Relaxed point defects in La12Ni6Ga (Im-3)

Each is one defect in a periodic cell, named by the atoms that it adds and removes. Nearby atoms may have rearranged, and its site needn't be the most stable one. Unless it was free, the lattice is the bulk crystal's, which may come from another functional.

One La vacancy (Ga3La35Ni18), relaxed in r2SCAN:
56
Lattice="0 -10.1565 0 0 0 10.1565 -15.2347 15.2347 -15.2347" pbc="T T T"
La -13.362 10.074 -11.977
La -12.222 6.987 -10.282
La -11.991 3.108 -10.2
Ga -10.192 10.14 -10.176
Ni -13.997 5.016 -9.874
Ni -10.215 5.154 -8.914
La -13.322 10.124 -8.309
La -10.157 1.813 -7.002
La -12.127 5.071 -6.979
La -10.22 8.316 -7.047
La -8.268 5.077 -6.913
La -6.945 -1.895 -5.092
Ni -8.86 0.022 -5.133
La -6.827 1.945 -5.074
Ni -10.198 3.812 -5.071
Ni -10.143 6.371 -5.079
Ni -11.451 10.13 -5.077
La -13.377 12.121 -5.051
La -13.459 8.183 -4.973
Ni -5.02 0.076 -3.836
La -12.161 5.148 -3.287
La -10.156 1.865 -3.153
La -8.25 5.098 -3.232
La -10.159 8.36 -3.157
La -5.014 3.238 -1.969
La -5.077 -3.265 -1.924
La -3.107 -0.007 -1.9
La -6.966 -0.001 -1.835
Ni -10.236 5.032 -1.309
Ni -6.375 5.1 -0.054
Ni -3.783 -5.105 0.001
La -1.858 -3.114 0.028
Ni -5.037 -1.266 0.008
Ni -5.092 1.293 -0.001
La -8.289 3.184 -0.014
La -8.408 7.024 0.004
La -1.776 -7.051 0.106
Ni 0 -4.729 1.309
La -6.985 0.02 1.846
La -3.074 0.07 1.792
La -5.078 -3.214 1.925
La -5.075 3.282 1.922
La 0 -1.685 3.125
La -1.873 -5.161 3.258
Ni -4.999 -0.046 3.769
Ni 0 -3.862 5.01
La -3.243 -1.97 5.035
La -3.013 1.909 4.953
Ni 0 -6.509 5.121
Ga -5.043 -5.095 5.059
Ni -1.237 -0.062 5.36
La -1.913 -5.11 6.926
La 0 -1.936 7.003
La 0 -8.269 7.098
Ni 0 -5.176 8.974
Ga 0 -0.058 10.028

One Ni vacancy (Ga3La36Ni17), relaxed in r2SCAN:
56
Lattice="0 -10.1565 0 0 0 10.1565 -15.2347 15.2347 -15.2347" pbc="T T T"
La -13.275 10.156 -11.957
La -12.059 3.205 -10.156
La -12.059 6.951 -10.156
Ni -15.14 8.823 -10.156
Ga -10.214 10.156 -10.156
Ni -15.14 11.49 -10.156
Ni -10.256 5.078 -8.872
La -13.275 10.156 -8.356
La -10.17 1.821 -7.028
La -10.17 8.336 -7.028
La -8.246 5.078 -6.922
La -12.058 5.078 -6.824
La -6.911 -1.931 -5.078
Ni -8.86 0 -5.078
La -6.911 1.931 -5.078
Ni -10.095 3.773 -5.078
Ni -10.095 6.383 -5.078
La -13.428 8.262 -5.078
Ni -11.434 10.156 -5.078
La -13.428 12.051 -5.078
Ni -5.059 0 -3.791
La -12.058 5.078 -3.333
La -8.246 5.078 -3.234
La -10.17 1.821 -3.129
La -10.17 8.336 -3.129
La -5.093 -3.249 -1.944
La -5.093 3.249 -1.944
La -7 0 -1.833
La -3.148 0 -1.813
Ni -10.256 5.078 -1.284
La -1.86 -6.984 0
Ni -3.833 -5.078 0
La -1.86 -3.173 0
Ni -5.072 -1.293 0
Ga -0.023 0 0
Ni -5.072 1.293 0
La -8.352 3.154 0
Ni -6.4 5.078 0
La -8.352 7.002 0
Ni -0.022 -5.078 1.317
La -7 0 1.833
La -3.148 0 1.813
La -5.093 -3.249 1.944
La -5.093 3.249 1.944
La -0.009 -8.308 3.111
La -0.009 -1.848 3.111
La -1.937 -5.078 3.27
Ni -5.059 0 3.791
Ga -5.067 -5.078 5.078
La -3.187 -1.888 5.078
Ni -1.14 0 5.078
La -3.187 1.888 5.078
La -1.937 -5.078 6.886
La -0.009 -8.308 7.045
La -0.009 -1.848 7.045
Ni -0.022 -5.078 8.84

One Ga vacancy (Ga2La36Ni18), relaxed in r2SCAN:
56
Lattice="0 -10.1565 0 0 0 10.1565 -15.2347 15.2347 -15.2347" pbc="T T T"
La -13.277 10.156 -11.987
La -11.983 3.15 -10.156
Ni -13.944 5.078 -10.156
La -11.983 7.006 -10.156
Ni -10.124 5.078 -8.873
La -13.277 10.156 -8.326
La -10.137 1.843 -7.017
La -12.007 5.078 -6.96
La -10.137 8.313 -7.017
La -8.186 5.078 -6.913
La -6.917 -1.955 -5.078
Ni -8.845 0 -5.078
La -6.917 1.955 -5.078
Ni -10.165 3.787 -5.078
Ga -5.1 5.078 -5.078
Ni -10.165 6.369 -5.078
La -13.339 8.284 -5.078
Ni -11.406 10.156 -5.078
La -13.339 12.028 -5.078
Ni -5.11 0 -3.795
La -12.007 5.078 -3.196
La -8.186 5.078 -3.244
La -10.137 1.843 -3.139
La -10.137 8.313 -3.139
La -5.098 -3.235 -1.939
La -3.228 0 -1.882
La -5.098 3.235 -1.939
La -7.049 0 -1.835
Ni -10.124 5.078 -1.283
La -1.895 -6.95 0
Ni -3.828 -5.078 0
La -1.895 -3.206 0
Ni -5.07 -1.291 0
Ga -10.134 0 0
Ni -5.07 1.291 0
La -8.318 3.123 0
Ni -6.389 5.078 0
La -8.318 7.033 0
Ni 0 -5.078 1.302
La -7.049 0 1.835
La -5.098 -3.235 1.939
La -3.228 0 1.882
La -5.098 3.235 1.939
La 0 -8.28 3.195
La -1.958 -5.078 3.248
La 0 -1.876 3.195
Ni -5.11 0 3.795
Ni 0 -6.351 5.078
Ni 0 -3.805 5.078
La -3.252 -1.928 5.078
Ni -1.29 0 5.078
La -3.252 1.928 5.078
La -1.958 -5.078 6.908
La 0 -8.28 6.962
La 0 -1.876 6.962
Ni 0 -5.078 8.855
